Relaxed structures: Pnma Co2Si(101) on C2/m TaAs2(20-1)

3 cells of Co2Si(101) on 4 of TaAs2(20-1), with [10-1] along [1-32]; the film is strained by +1.4% and −1.8% in the plane and +0.3% along its normal. The learned potential PET-MAD placed the film on the substrate, for up to three pairs of terminations. DFT then relaxed up to 6 Å on each side of the interface, with the rest of the substrate held and the rest of the film rigid, and the same atoms of each slab alone.

The interface (48 As, 72 Co, 36 Si and 24 Ta atoms), relaxed in r2SCAN+rVV10:
180
Lattice="-5.1092 6.8015 0 -8.5153 -6.8015 0 0 0 38.4" pbc="T T F"
As -11.921 -0.664 7.151
As -8.514 -0.664 7.151
As -5.108 -0.665 7.151
As -1.702 -0.664 7.151
As -8.514 -4.424 7.355
As -10.217 2.377 7.355
As -6.811 2.377 7.355
As -3.405 2.377 7.355
Ta -10.221 -2.541 8.037
Ta -6.815 -2.541 8.037
Ta -3.409 -2.541 8.037
Ta -5.112 4.26 8.037
Ta -8.516 -6.531 9.069
Ta -10.219 0.27 9.069
Ta -6.813 0.27 9.069
Ta -3.407 0.27 9.069
As -6.814 -4.592 9.673
As -8.517 2.209 9.673
As -5.111 2.209 9.673
As -1.705 2.209 9.673
As -11.92 -1.692 9.934
As -8.514 -1.692 9.934
As -5.108 -1.692 9.934
As -6.811 5.11 9.934
As -8.515 -6.798 11.796
As -10.218 0.003 11.796
As -6.812 0.003 11.796
As -3.406 0.003 11.796
As -10.218 -3.907 12.016
As -6.812 -3.907 12.016
As -8.515 2.894 12.016
As -5.109 2.894 12.016
Ta -11.921 -1.956 12.616
Ta -8.515 -1.956 12.616
Ta -5.109 -1.956 12.616
Ta -6.812 4.845 12.616
Ta -11.921 0.843 13.718
Ta -8.515 0.843 13.718
Ta -5.109 0.843 13.718
Ta -1.703 0.843 13.718
As -8.515 -4.008 14.318
As -5.109 -4.008 14.318
As -6.812 2.794 14.318
As -3.406 2.794 14.318
As -10.213 -1.108 14.535
As -6.804 -1.101 14.54
As -3.407 -1.098 14.547
As -5.113 5.696 14.529
As -11.91 0.539 16.407
As -8.505 0.584 16.427
As -5.086 0.566 16.442
As -1.715 0.587 16.425
As -8.482 -3.308 16.628
As -5.081 -3.335 16.695
As -6.848 3.464 16.674
As -3.389 3.467 16.681
Ta -10.2 -1.393 17.227
Ta -6.793 -1.371 17.233
Ta -5.132 5.428 17.202
Ta -3.398 -1.364 17.272
Ta -8.465 -5.388 18.288
Ta -10.257 1.374 18.383
Ta -6.785 1.403 18.352
Ta -3.428 1.47 18.471
As -5.25 3.381 18.91
As -10.115 -3.459 18.963
As -6.876 -3.414 18.977
As -5.092 -0.635 19.145
As -1.676 -0.494 19.136
As -11.959 -0.61 19.176
As -8.516 -0.461 19.16
As -8.551 3.221 19.223
Co -5.549 -4.138 20.636
Co -2.937 -1.8 20.573
Co -8.525 -6.454 20.659
Co -8.118 -3.918 20.903
Co -4.949 0.913 20.911
Co -2.465 0.629 21.03
Co -6.56 2.982 20.994
Co -10.635 -3.651 21.145
Si -7.163 0.805 21.106
Si -4.29 3.067 21.086
Co -5.314 -1.672 21.16
Si -10.016 -1.528 21.234
Co -7.838 -1.33 21.208
Co -9.451 0.656 21.291
Co -12.204 -1.546 21.355
Si -11.816 1.032 21.72
Si -6.114 5.444 21.695
Si -8.961 3.313 21.825
Si -9.461 -5.162 22.394
Si -6.688 -2.899 22.436
Si -3.853 -0.542 22.428
Co -3.451 1.889 22.826
Co -9.091 -2.697 22.894
Co -6.259 -0.313 22.855
Co -13.224 -0.173 23.13
Co -7.869 1.769 23.083
Co -10.375 2.105 23.109
Co -5.064 3.997 23.106
Co -7.536 4.411 23.088
Co -10.747 -0.486 23.193
Si -11.341 -2.698 23.323
Si -8.505 -0.436 23.307
Si -5.654 1.832 23.277
Co -2.03 0.04 23.638
Co -7.699 -4.525 23.652
Co -4.876 -2.22 23.678
Co -10.142 -4.314 24.476
Co -7.301 -2.024 24.496
Co -4.468 0.247 24.506
Si -8.79 2.988 24.835
Si -5.964 5.253 24.835
Si -11.645 0.729 24.888
Co -9.74 -1.827 25.041
Co -12.252 -1.471 25.02
Co -6.909 0.451 25.037
Co -9.405 0.805 25.009
Co -4.059 2.714 25.033
Co -6.568 3.067 24.988
Co -5.891 -3.917 25.35
Co -3.06 -1.652 25.349
Co -8.745 -6.195 25.354
Si -8.345 -3.662 25.674
Si -5.512 -1.379 25.694
Si -2.664 0.87 25.677
Si -11.16 -2.95 26.424
Si -8.322 -0.682 26.424
Si -5.483 1.585 26.424
Co -10.769 -0.412 26.764
Co -7.931 1.855 26.764
Co -5.092 4.122 26.764
Co -7.258 -5.126 27.116
Co -9.763 -4.79 27.06
Co -4.419 -2.859 27.116
Co -6.925 -2.522 27.06
Co -1.581 -0.592 27.116
Co -4.086 -0.255 27.06
Si -12.978 -0.508 27.252
Si -10.14 1.76 27.252
Si -7.301 4.027 27.252
Co -9.358 -2.321 27.566
Co -6.52 -0.054 27.566
Co -3.681 2.213 27.566
Co -11.802 -2.075 28.433
Co -8.964 0.192 28.433
Co -6.125 2.459 28.433
Si -8.187 -3.883 28.814
Si -5.348 -1.616 28.814
Si -2.51 0.651 28.814
Co -8.793 -6.074 28.961
Co -5.955 -3.807 28.961
Co -3.117 -1.54 28.961
Co -11.384 0.379 29.011
Co -8.545 2.646 29.011
Co -5.707 4.913 29.011
Co -10.41 -3.971 29.25
Co -7.572 -1.704 29.25
Co -4.733 0.563 29.25
Si -9.958 -1.493 29.571
Si -7.12 0.774 29.571
Si -4.282 3.041 29.571
Si -12.917 -0.602 30.548
Si -10.078 1.666 30.548
Si -7.24 3.933 30.548
Co -7.305 -5.04 30.738
Co -4.466 -2.772 30.738
Co -1.628 -0.505 30.738
Co -11.421 -2.555 30.925
Co -8.582 -0.288 30.925
Co -5.744 1.979 30.925
Co -8.909 -2.959 30.98
Co -6.071 -0.692 30.98
Co -3.233 1.575 30.98
Si -9.535 -5.118 31.093
Si -6.697 -2.851 31.093
Si -3.858 -0.584 31.093
Co -10.851 -0.318 31.313
Co -8.013 1.949 31.313
Co -5.174 4.217 31.313

The strained slab of Pnma Co2Si(101) alone (72 Co and 36 Si atoms), relaxed in r2SCAN+rVV10:
108
Lattice="-5.1092 6.8015 0 -8.5153 -6.8015 0 0 0 24" pbc="T T F"
Co -8.686 -6.235 6.73
Co -5.848 -3.967 6.729
Co -3.01 -1.699 6.73
Si -9.99 -1.451 6.858
Si -7.151 0.815 6.859
Si -4.316 3.087 6.858
Co -8.087 -4.034 7.12
Co -10.611 -3.622 7.081
Co -5.248 -1.766 7.12
Co -7.771 -1.355 7.081
Co -2.409 0.5 7.12
Co -4.932 0.914 7.08
Co -12.192 -1.566 7.32
Co -9.354 0.7 7.319
Co -6.517 2.966 7.32
Si -11.674 0.776 7.408
Si -8.837 3.044 7.411
Si -5.995 5.306 7.403
Si -9.557 -5.088 8.482
Si -6.718 -2.821 8.482
Si -3.88 -0.553 8.482
Co -9.112 -2.616 8.77
Co -6.273 -0.349 8.77
Co -3.436 1.919 8.77
Co -13.241 -0.163 9.024
Co -10.402 2.104 9.024
Co -7.562 4.373 9.024
Co -10.739 -0.494 9.093
Co -7.901 1.772 9.093
Co -5.063 4.04 9.093
Si -11.34 -2.694 9.226
Si -8.502 -0.428 9.226
Si -5.664 1.84 9.226
Co -7.723 -4.494 9.629
Co -4.884 -2.227 9.629
Co -2.046 0.041 9.63
Co -10.169 -4.257 10.478
Co -7.331 -1.99 10.478
Co -4.492 0.278 10.478
Si -11.651 0.731 10.774
Si -8.812 2.998 10.774
Si -5.974 5.265 10.773
Co -12.261 -1.455 10.946
Co -9.422 0.812 10.947
Co -6.584 3.079 10.946
Co -9.761 -1.794 10.971
Co -6.922 0.473 10.971
Co -4.084 2.74 10.971
Co -8.746 -6.179 11.293
Co -5.908 -3.912 11.293
Co -3.07 -1.645 11.293
Si -8.353 -3.645 11.634
Si -5.515 -1.378 11.633
Si -2.677 0.89 11.634
Si -11.17 -2.937 12.368
Si -8.332 -0.67 12.368
Si -5.493 1.597 12.368
Co -10.779 -0.399 12.708
Co -7.941 1.868 12.708
Co -5.102 4.135 12.708
Co -9.773 -4.777 13.004
Co -6.935 -2.51 13.004
Co -4.096 -0.243 13.004
Co -7.268 -5.113 13.059
Co -4.429 -2.846 13.059
Co -1.591 -0.579 13.059
Si -12.988 -0.495 13.196
Si -10.15 1.772 13.196
Si -7.311 4.039 13.196
Co -9.368 -2.308 13.51
Co -6.53 -0.041 13.51
Co -3.692 2.226 13.51
Co -11.812 -2.062 14.376
Co -8.974 0.205 14.376
Co -6.135 2.472 14.376
Si -8.197 -3.87 14.758
Si -5.358 -1.603 14.758
Si -2.52 0.664 14.758
Co -8.803 -6.062 14.905
Co -5.965 -3.795 14.905
Co -3.127 -1.528 14.905
Co -11.394 0.391 14.954
Co -8.555 2.658 14.954
Co -5.717 4.926 14.954
Co -10.42 -3.959 15.194
Co -7.582 -1.692 15.194
Co -4.743 0.576 15.194
Si -9.968 -1.48 15.515
Si -7.13 0.787 15.515
Si -4.292 3.054 15.515
Si -12.927 -0.589 16.492
Si -10.088 1.678 16.492
Si -7.25 3.945 16.492
Co -7.315 -5.027 16.682
Co -4.476 -2.76 16.682
Co -1.638 -0.492 16.682
Co -8.919 -2.947 16.924
Co -11.431 -2.542 16.868
Co -6.081 -0.679 16.924
Co -8.592 -0.275 16.868
Co -3.243 1.588 16.924
Co -5.754 1.992 16.868
Si -9.545 -5.106 17.037
Si -6.707 -2.839 17.037
Si -3.868 -0.571 17.037
Co -10.861 -0.305 17.257
Co -8.023 1.962 17.257
Co -5.184 4.229 17.257

The interface (48 As, 72 Co, 36 Si and 24 Ta atoms), relaxed in r2SCAN+rVV10:
180
Lattice="-5.1092 6.8015 0 -8.5153 -6.8015 0 0 0 38.4" pbc="T T F"
As -11.921 -0.664 6.998
As -8.514 -0.664 6.998
As -5.108 -0.665 6.998
As -1.702 -0.664 6.998
As -8.514 -4.424 7.202
As -10.217 2.377 7.202
As -6.811 2.377 7.202
As -3.405 2.377 7.202
Ta -10.221 -2.541 7.884
Ta -6.815 -2.541 7.884
Ta -3.409 -2.541 7.884
Ta -5.112 4.26 7.884
Ta -8.516 -6.531 8.917
Ta -10.219 0.27 8.917
Ta -6.813 0.27 8.917
Ta -3.407 0.27 8.917
As -6.814 -4.592 9.52
As -8.517 2.209 9.52
As -5.111 2.209 9.52
As -1.705 2.209 9.52
As -11.92 -1.692 9.781
As -8.514 -1.692 9.781
As -5.108 -1.692 9.781
As -6.811 5.11 9.781
As -8.515 -6.798 11.643
As -10.218 0.003 11.643
As -6.812 0.003 11.643
As -3.406 0.003 11.643
As -10.218 -3.907 11.863
As -6.812 -3.907 11.863
As -8.515 2.894 11.863
As -5.109 2.894 11.863
Ta -11.921 -1.956 12.463
Ta -8.515 -1.956 12.463
Ta -5.109 -1.956 12.463
Ta -6.812 4.845 12.463
Ta -11.921 0.843 13.565
Ta -8.515 0.843 13.565
Ta -5.109 0.843 13.565
Ta -1.703 0.843 13.565
As -8.515 -4.008 14.166
As -5.109 -4.008 14.166
As -6.812 2.794 14.166
As -3.406 2.794 14.166
As -10.215 -1.114 14.376
As -6.807 -1.108 14.382
As -3.403 -1.102 14.386
As -5.108 5.69 14.374
As -8.521 0.54 16.248
As -11.929 0.564 16.267
As -5.087 0.585 16.288
As -1.713 0.61 16.297
As -8.474 -3.363 16.531
As -5.1 -3.335 16.521
As -6.798 3.469 16.483
As -3.391 3.452 16.54
Ta -5.147 5.414 17.046
Ta -10.194 -1.419 17.071
Ta -6.784 -1.398 17.068
Ta -3.423 -1.359 17.094
Ta -6.79 1.401 18.137
Ta -10.213 1.384 18.207
Ta -8.492 -5.372 18.273
Ta -3.388 1.421 18.287
As -8.547 3.309 18.716
As -11.956 -0.604 18.823
As -8.475 -0.611 18.937
As -5.099 3.339 18.937
As -10.162 -3.446 18.981
As -1.737 -0.479 19.007
As -6.777 -3.369 19.064
As -5.139 -0.519 19.073
Si -6.983 2.572 20.567
Co -8.535 -3.977 20.722
Si -9.707 0.538 20.701
Co -12.038 0.748 20.708
Co -9.344 2.886 20.808
Si -3.888 4.973 20.772
Co -5.802 -1.846 20.939
Co -5.563 0.845 20.943
Co -6.44 5.219 20.925
Co -2.899 0.431 21.01
Co -2.629 3.142 21.019
Co -8.363 -1.258 21.149
Si -0.664 0.662 21.265
Si -3.583 -1.721 21.378
Si -6.409 -3.95 21.515
Co -5.126 3.323 21.504
Co -10.737 -1.067 21.913
Co -7.957 1.125 21.911
Co -7.512 3.543 22.549
Si -9.539 -2.821 22.582
Si -6.676 -0.528 22.634
Si -3.88 1.743 22.551
Co -4.683 5.91 22.596
Co -10.357 1.333 22.662
Co -7.707 -5.233 22.958
Co -4.844 -2.98 23.028
Co -7.369 -2.635 23.002
Co -1.999 -0.745 23.026
Co -4.497 -0.396 22.975
Co -1.67 1.845 22.958
Co -6.025 1.669 23.33
Co -3.278 3.894 23.315
Co -8.889 -0.615 23.444
Si -5.672 4.169 23.631
Si -11.445 -0.249 23.821
Si -8.578 2.016 23.819
Si -6.279 -4.115 24.417
Si -3.422 -1.846 24.414
Si -0.598 0.426 24.413
Co -8.722 -3.868 24.706
Co -5.87 -1.582 24.726
Co -3.031 0.679 24.711
Co -10.318 -1.794 25.088
Co -7.447 0.498 25.105
Co -9.971 0.827 25.131
Co -4.627 2.759 25.112
Co -7.102 3.117 25.085
Co -4.318 5.337 25.09
Si -2.402 2.826 25.25
Si -8.07 -1.714 25.289
Si -5.223 0.566 25.262
Co -7.309 -5.757 25.602
Co -4.456 -3.487 25.601
Co -1.62 -1.222 25.602
Co -6.883 -3.294 26.464
Co -4.045 -1.027 26.464
Co -1.206 1.24 26.464
Si -11.224 -0.549 26.805
Si -8.385 1.719 26.805
Si -5.547 3.986 26.805
Co -9.327 -3.082 26.98
Co -6.489 -0.815 26.98
Co -8.997 -0.466 26.971
Co -3.651 1.453 26.98
Co -6.158 1.801 26.971
Co -3.32 4.068 26.971
Co -10.592 1.617 27.309
Co -7.754 3.884 27.309
Co -4.915 6.151 27.309
Si -7.931 -4.913 27.631
Si -5.093 -2.645 27.631
Si -2.254 -0.378 27.631
Si -7.9 -1.961 28.336
Si -5.062 0.307 28.336
Si -2.223 2.574 28.336
Co -10.353 -1.681 28.716
Co -7.514 0.586 28.716
Co -4.676 2.853 28.716
Co -6.496 -3.803 29.04
Co -3.658 -1.536 29.04
Co -0.819 0.731 29.04
Co -11.961 0.431 29.056
Co -9.123 2.699 29.056
Co -6.284 4.966 29.056
Si -9.723 0.488 29.239
Si -6.885 2.755 29.239
Si -4.047 5.022 29.239
Co -8.919 -3.621 29.498
Co -6.081 -1.354 29.498
Co -3.242 0.913 29.498
Co -8.525 -1.112 30.345
Co -5.687 1.155 30.345
Co -2.848 3.422 30.345
Si -7.746 -5.157 30.834
Si -4.908 -2.89 30.834
Co -10.978 -0.907 30.841
Si -2.07 -0.623 30.834
Co -8.14 1.36 30.841
Co -5.301 3.627 30.841
Co -10.636 1.75 30.867
Co -7.798 4.017 30.867
Co -4.959 6.285 30.867
Co -7.179 -2.921 31.172
Co -4.341 -0.654 31.172
Co -1.502 1.614 31.172
Si -9.582 -2.713 31.464
Si -6.743 -0.445 31.464
Si -3.905 1.822 31.464

The strained slab of Pnma Co2Si(101) alone (72 Co and 36 Si atoms), relaxed in r2SCAN+rVV10:
108
Lattice="-5.1092 6.8015 0 -8.5153 -6.8015 0 0 0 24" pbc="T T F"
Si -9.712 0.482 6.551
Si -6.873 2.748 6.552
Si -4.035 5.017 6.551
Co -12.129 0.691 6.844
Co -9.291 2.958 6.844
Co -6.453 5.225 6.844
Si -6.458 -3.87 7.133
Si -3.62 -1.603 7.133
Si -0.781 0.663 7.133
Co -8.69 -3.971 7.154
Co -5.852 -1.703 7.154
Co -8.305 -1.333 7.169
Co -3.013 0.564 7.154
Co -5.466 0.933 7.169
Co -2.627 3.203 7.169
Co -10.777 -1.108 7.678
Co -7.939 1.159 7.678
Co -5.1 3.426 7.677
Co -10.383 1.379 8.539
Co -7.545 3.646 8.539
Co -4.706 5.913 8.539
Si -9.575 -2.719 8.77
Si -6.737 -0.452 8.771
Si -3.898 1.815 8.77
Co -7.692 -5.241 8.976
Co -4.854 -2.973 8.976
Co -7.345 -2.659 8.988
Co -2.016 -0.706 8.976
Co -4.506 -0.392 8.988
Co -1.668 1.876 8.988
Co -8.952 -0.549 9.313
Co -6.113 1.718 9.312
Co -3.275 3.985 9.313
Si -11.399 -0.285 9.687
Si -8.56 1.982 9.687
Si -5.722 4.249 9.687
Si -6.254 -4.127 10.381
Si -3.416 -1.86 10.381
Si -0.577 0.407 10.381
Co -8.696 -3.872 10.71
Co -5.858 -1.605 10.71
Co -3.02 0.662 10.71
Co -10.301 -1.778 11.06
Co -7.462 0.489 11.059
Co -9.97 0.839 11.059
Co -4.624 2.757 11.06
Co -7.132 3.107 11.058
Co -4.293 5.374 11.059
Si -8.069 -1.703 11.226
Si -5.23 0.564 11.226
Si -2.392 2.831 11.226
Co -7.29 -5.762 11.571
Co -4.452 -3.495 11.571
Co -1.613 -1.228 11.571
Co -6.879 -3.29 12.429
Co -4.041 -1.023 12.429
Co -1.202 1.245 12.429
Si -11.219 -0.544 12.771
Si -8.381 1.723 12.771
Si -5.543 3.99 12.771
Co -9.323 -3.077 12.945
Co -6.485 -0.81 12.945
Co -8.993 -0.461 12.936
Co -3.646 1.457 12.945
Co -6.154 1.806 12.936
Co -3.316 4.073 12.936
Co -10.588 1.621 13.274
Co -7.75 3.889 13.274
Co -4.911 6.156 13.274
Si -7.927 -4.908 13.596
Si -5.089 -2.641 13.596
Si -2.25 -0.373 13.596
Si -7.896 -1.956 14.301
Si -5.058 0.311 14.301
Si -2.219 2.578 14.301
Co -10.349 -1.677 14.681
Co -7.51 0.591 14.681
Co -4.672 2.858 14.681
Co -6.492 -3.798 15.005
Co -3.654 -1.531 15.005
Co -11.957 0.436 15.022
Co -0.815 0.736 15.005
Co -9.118 2.703 15.022
Co -6.28 4.971 15.022
Si -9.719 0.493 15.204
Si -6.881 2.76 15.204
Si -4.042 5.027 15.204
Co -8.915 -3.616 15.463
Co -6.077 -1.349 15.463
Co -3.238 0.918 15.463
Co -8.521 -1.108 16.311
Co -5.683 1.16 16.311
Co -2.844 3.427 16.311
Si -7.742 -5.153 16.8
Si -4.904 -2.885 16.8
Co -10.974 -0.902 16.806
Si -2.065 -0.618 16.8
Co -8.136 1.365 16.806
Co -10.632 1.755 16.832
Co -5.297 3.632 16.806
Co -7.794 4.022 16.832
Co -4.955 6.289 16.832
Co -7.175 -2.916 17.137
Co -4.337 -0.649 17.137
Co -1.498 1.618 17.137
Si -9.578 -2.708 17.429
Si -6.739 -0.441 17.429
Si -3.901 1.827 17.429

The interface (48 As, 72 Co, 36 Si and 24 Ta atoms), relaxed in r2SCAN+rVV10:
180
Lattice="-5.1092 6.8015 0 -8.5153 -6.8015 0 0 0 38.4" pbc="T T F"
As -11.921 -0.664 6.797
As -8.514 -0.664 6.797
As -5.108 -0.665 6.797
As -1.702 -0.664 6.797
As -8.514 -4.424 7.001
As -10.217 2.377 7.001
As -6.811 2.377 7.001
As -3.405 2.377 7.001
Ta -10.221 -2.541 7.683
Ta -6.815 -2.541 7.683
Ta -3.409 -2.541 7.683
Ta -5.112 4.26 7.683
Ta -8.516 -6.531 8.716
Ta -10.219 0.27 8.716
Ta -6.813 0.27 8.716
Ta -3.407 0.27 8.716
As -6.814 -4.592 9.319
As -8.517 2.209 9.319
As -5.111 2.209 9.319
As -1.705 2.209 9.319
As -11.92 -1.692 9.58
As -8.514 -1.692 9.58
As -5.108 -1.692 9.58
As -6.811 5.11 9.58
As -8.515 -6.798 11.442
As -10.218 0.003 11.442
As -6.812 0.003 11.442
As -3.406 0.003 11.442
As -10.218 -3.907 11.662
As -6.812 -3.907 11.662
As -8.515 2.894 11.662
As -5.109 2.894 11.662
Ta -11.921 -1.956 12.262
Ta -8.515 -1.956 12.262
Ta -5.109 -1.956 12.262
Ta -6.812 4.845 12.262
Ta -11.921 0.843 13.364
Ta -8.515 0.843 13.364
Ta -5.109 0.843 13.364
Ta -1.703 0.843 13.364
As -8.515 -4.008 13.964
As -5.109 -4.008 13.964
As -6.812 2.794 13.964
As -3.406 2.794 13.964
As -10.209 -1.107 14.186
As -6.807 -1.106 14.184
As -3.407 -1.107 14.168
As -5.112 5.693 14.173
As -8.511 0.545 16.071
As -11.915 0.554 16.086
As -5.138 0.608 16.073
As -1.69 0.598 16.088
As -5.13 -3.348 16.302
As -6.832 3.46 16.307
As -3.366 3.454 16.298
As -8.482 -3.364 16.371
Ta -3.444 -1.342 16.831
Ta -10.182 -1.425 16.881
Ta -6.779 -1.387 16.902
Ta -5.13 5.403 16.853
Ta -10.196 1.392 17.975
Ta -3.365 1.433 18.027
Ta -8.528 -5.41 18.092
Ta -6.836 1.449 18.06
As -5.097 3.292 18.597
As -8.622 3.474 18.618
As -11.896 -0.612 18.74
As -8.487 -0.586 18.709
As -1.725 -0.608 18.747
As -6.789 -3.483 18.826
As -5.11 -0.464 18.758
As -10.249 -3.438 18.91
Co -8.472 -3.915 20.383
Co -10.155 2.7 20.395
Co -1.866 0.87 20.521
Co -13.021 0.268 20.598
Co -7.381 4.815 20.578
Co -4.819 -1.539 20.709
Si -10.751 0.528 20.658
Co -8.456 0.452 20.724
Si -7.909 2.614 20.74
Si -5.129 4.89 20.698
Co -11.404 -1.734 20.816
Co -5.703 2.699 20.802
Si -8.948 -1.899 21.169
Si -6.093 0.245 21.212
Si -3.356 2.416 21.158
Si -6.199 -2.788 21.933
Si -3.323 -0.41 21.887
Si -8.965 -5.138 22.109
Co -6.579 -5.151 22.307
Co -3.772 -2.97 22.346
Co -0.917 -0.699 22.356
Co -10.37 -3.196 22.498
Co -7.521 -0.898 22.599
Co -10.038 -0.505 22.607
Co -4.746 1.359 22.649
Co -4.374 3.93 22.628
Co -7.218 1.685 22.667
Si -12.289 -0.624 22.773
Si -9.464 1.667 22.808
Si -6.63 3.902 22.798
Co -7.979 -3.338 23.129
Co -2.339 1.169 23.145
Co -5.129 -1.079 23.183
Co -5.552 -3.572 24.014
Co -2.702 -1.299 23.981
Co -8.358 -5.879 24.073
Si -9.154 -1.778 24.325
Si -6.309 0.475 24.39
Si -3.468 2.751 24.361
Co -11.375 -1.859 24.467
Co -8.548 0.412 24.506
Co -11.053 0.759 24.524
Co -5.715 2.686 24.514
Co -8.22 3.026 24.543
Co -5.375 5.274 24.527
Co -9.783 -3.943 24.822
Co -6.947 -1.685 24.837
Co -4.101 0.585 24.855
Si -7.347 -4.199 25.185
Si -4.49 -1.95 25.186
Si -1.671 0.316 25.188
Si -12.477 -0.381 25.92
Si -9.639 1.886 25.92
Si -6.8 4.154 25.92
Co -10.036 -0.632 26.255
Co -7.197 1.635 26.255
Co -4.359 3.902 26.255
Co -8.756 -5.351 26.571
Co -5.918 -3.084 26.571
Co -8.426 -2.74 26.592
Co -3.08 -0.816 26.571
Co -5.588 -0.473 26.592
Co -2.749 1.795 26.592
Si -10.661 -2.809 26.732
Si -7.823 -0.542 26.732
Si -4.984 1.725 26.732
Co -11.43 1.243 27.112
Co -8.591 3.51 27.112
Co -5.753 5.777 27.112
Co -11.849 -1.225 27.941
Co -9.01 1.042 27.941
Co -6.172 3.309 27.941
Si -7.504 -3.975 28.318
Si -4.666 -1.708 28.318
Si -1.827 0.56 28.318
Co -9.4 -1.451 28.431
Co -6.562 0.816 28.431
Co -3.724 3.083 28.431
Co -9.734 -4.058 28.452
Co -6.896 -1.791 28.452
Co -4.057 0.476 28.452
Co -8.126 -6.143 28.802
Co -5.287 -3.876 28.802
Co -2.449 -1.609 28.802
Si -10.809 0.401 29.166
Si -7.97 2.668 29.166
Si -5.132 4.935 29.166
Si -10.877 -2.513 29.748
Si -8.039 -0.246 29.748
Si -5.2 2.022 29.748
Co -8.419 -2.789 30.231
Co -5.581 -0.522 30.231
Co -2.743 1.745 30.231
Co -6.807 -4.878 30.479
Co -3.969 -2.611 30.479
Co -12.226 -0.744 30.506
Co -1.13 -0.344 30.479
Co -9.387 1.523 30.506
Co -6.549 3.79 30.506
Si -9.042 -4.958 30.663
Si -6.204 -2.691 30.663
Si -3.365 -0.424 30.663
Co -9.821 -0.91 30.91
Co -6.983 1.357 30.91
Co -4.144 3.624 30.91
Co -10.289 -3.327 31.674
Co -7.451 -1.06 31.674
Co -4.612 1.207 31.674

The strained slab of Pnma Co2Si(101) alone (72 Co and 36 Si atoms), relaxed in r2SCAN+rVV10:
108
Lattice="-5.1092 6.8015 0 -8.5153 -6.8015 0 0 0 25.6" pbc="T T F"
Si -10.779 0.356 7.186
Si -7.944 2.629 7.187
Si -5.104 4.895 7.186
Co -7.598 -3.899 7.327
Co -4.74 -1.651 7.322
Co -12.998 0.245 7.332
Co -1.912 0.634 7.326
Co -10.163 2.512 7.331
Co -7.324 4.781 7.334
Co -11.367 -1.841 7.574
Co -8.525 0.431 7.574
Co -5.691 2.699 7.574
Si -8.928 -2.089 7.884
Si -6.085 0.164 7.889
Si -3.25 2.441 7.887
Si -9.012 -5.024 8.632
Si -6.178 -2.753 8.627
Si -3.341 -0.483 8.628
Co -11.681 1.525 9.02
Co -8.844 3.793 9.022
Co -6.004 6.06 9.02
Co -10.39 -3.188 9.322
Co -7.553 -0.922 9.323
Co -10.036 -0.598 9.323
Co -4.715 1.344 9.321
Co -7.197 1.668 9.323
Co -4.36 3.935 9.324
Si -12.288 -0.659 9.447
Si -9.449 1.61 9.449
Si -6.612 3.876 9.45
Co -7.978 -3.37 9.841
Co -5.142 -1.102 9.838
Co -2.301 1.165 9.839
Co -8.368 -5.878 10.68
Co -5.53 -3.61 10.678
Co -2.692 -1.341 10.677
Si -9.144 -1.808 11.046
Si -6.306 0.459 11.046
Si -3.467 2.727 11.046
Co -11.384 -1.871 11.188
Co -8.545 0.396 11.189
Co -11.046 0.725 11.205
Co -5.707 2.662 11.189
Co -8.207 2.993 11.206
Co -5.369 5.26 11.204
Co -9.771 -3.979 11.537
Co -6.932 -1.712 11.537
Co -4.094 0.555 11.537
Si -7.328 -4.243 11.863
Si -4.49 -1.975 11.861
Si -1.652 0.292 11.863
Si -12.469 -0.406 12.602
Si -9.631 1.861 12.602
Si -6.792 4.128 12.602
Co -10.028 -0.658 12.937
Co -7.189 1.609 12.937
Co -4.351 3.876 12.937
Co -8.748 -5.377 13.253
Co -5.91 -3.11 13.253
Co -8.418 -2.766 13.274
Co -3.072 -0.842 13.253
Co -5.58 -0.498 13.274
Co -2.741 1.769 13.274
Si -10.653 -2.835 13.414
Si -7.815 -0.568 13.414
Si -4.976 1.699 13.414
Co -11.422 1.217 13.794
Co -8.583 3.484 13.794
Co -5.745 5.751 13.794
Co -11.841 -1.251 14.623
Co -9.002 1.016 14.623
Co -6.164 3.283 14.623
Si -7.496 -4.001 15
Si -4.658 -1.733 15
Si -1.819 0.534 15
Co -9.726 -4.084 15.134
Co -6.888 -1.817 15.134
Co -9.392 -1.477 15.113
Co -4.049 0.451 15.134
Co -6.554 0.79 15.113
Co -3.716 3.057 15.113
Co -8.118 -6.169 15.484
Co -5.279 -3.902 15.484
Co -2.441 -1.635 15.484
Si -10.801 0.375 15.848
Si -7.962 2.642 15.848
Si -5.124 4.909 15.848
Si -10.869 -2.539 16.43
Si -8.031 -0.271 16.43
Si -5.192 1.996 16.43
Co -8.411 -2.815 16.913
Co -5.573 -0.548 16.913
Co -2.735 1.719 16.913
Co -6.799 -4.904 17.161
Co -3.961 -2.637 17.161
Co -12.218 -0.77 17.188
Co -1.122 -0.37 17.161
Co -9.379 1.497 17.188
Co -6.541 3.765 17.188
Si -9.034 -4.984 17.345
Si -6.196 -2.717 17.345
Si -3.357 -0.45 17.345
Co -9.813 -0.936 17.592
Co -6.975 1.331 17.592
Co -4.136 3.599 17.592
Co -10.281 -3.353 18.356
Co -7.443 -1.085 18.356
Co -4.604 1.182 18.356
